Relaxed structures from a DFT study of the aqueous cleavage of the Si-N bond of Si(OH)3-NHSiH3 (a cluster model of silicon nitride) by two HF; 3 further explicit waters, its parts already together

They can include metastable forms and fragments. Learned potentials proposed many of the starting structures.

The reactants' complex (2 F, 15 H, 1 N, 6 O and 2 Si atoms, singlet), relaxed in B3LYP-D4 in a continuum of water:
26
pbc="F F F"
O -0.222 -0.402 2.421
Si -0.684 0.337 1.066
O -0.682 1.922 1.335
O -2.081 -0.143 0.4
N 0.6 -0.035 -0.19
Si 2.338 0.422 0.13
F -2.08 -2.613 -0.6
F 0.21 -2.757 -0.44
O -1.127 3.44 -0.785
O -0.305 1.403 -2.484
O 0.574 -2.913 2.201
H 0.046 -1.37 2.41
H -0.873 2.55 0.576
H -2.185 -1.057 0.04
H 0.552 -1.068 -0.385
H 2.356 1.881 0.343
H 3.092 0.024 -1.074
H 2.757 -0.328 1.327
H -0.516 4.192 -0.838
H 0.297 0.417 -1.089
H -0.835 2.819 -1.493
H -1.018 -2.73 -0.553
H -1.026 0.976 -2.974
H 0.369 1.606 -3.152
H 0.475 -3.008 1.223
H -0.035 -3.563 2.585

The products' complex (2 F, 15 H, 1 N, 6 O and 2 Si atoms, singlet), relaxed in B3LYP-D4 in a continuum of water:
26
pbc="F F F"
O 1.275 3.407 0.556
Si 0.733 1.879 0.169
O 1.778 0.738 -0.49
O -0.871 1.435 0.427
N -1.045 -1.052 1.681
Si 0.391 -1.458 2.731
F 1.08 1.354 1.756
F 0.345 2.39 -1.451
O -0.9 0.952 -3.418
O 0.559 -1.106 -2.201
O -1.035 -2.609 -0.616
H -0.017 -0.499 -2.718
H 2.248 0.218 0.179
H -1.456 1.541 -0.336
H -1.938 -1.151 2.182
H 1.572 -1.426 1.854
H 0.429 -0.489 3.838
H 0.115 -2.825 3.217
H 1.045 -0.494 -1.6
H -1.02 -0.078 1.286
H -1.854 0.942 -3.244
H -0.525 1.549 -2.736
H 1.221 4.04 -0.174
H -0.608 -3.473 -0.512
H -0.435 -2.09 -1.218
H -1.088 -1.695 0.842

An intermediate (2 F, 15 H, 1 N, 6 O and 2 Si atoms, singlet), relaxed in B3LYP-D4 in a continuum of water:
26
pbc="F F F"
O -0.302 -0.8 -0.561
Si -1.258 0.491 -0.14
O -0.478 1.95 0.163
O -2.854 0.263 0.279
N -0.877 0.053 1.762
Si -1.645 -1.436 2.442
F -1.633 0.919 -1.742
F 2.515 1.298 -2.369
O 2.126 -1.153 0.69
O 0.853 -0.804 -3.016
O 2.284 1.475 0.013
H -0.01 -0.828 -1.508
H -0.549 2.586 -0.565
H -3.485 0.371 -0.447
H -1.176 0.865 2.315
H -0.748 -1.945 3.503
H -1.789 -2.436 1.369
H -2.947 -1.039 3.01
H 0.289 -0.56 -3.766
H 0.141 0.021 1.889
H 2.723 -1.721 0.18
H 2.343 0.535 0.333
H 1.26 -1.191 0.218
H 1.449 -0.034 -2.886
H 1.344 1.729 0.17
H 2.421 1.39 -1.336
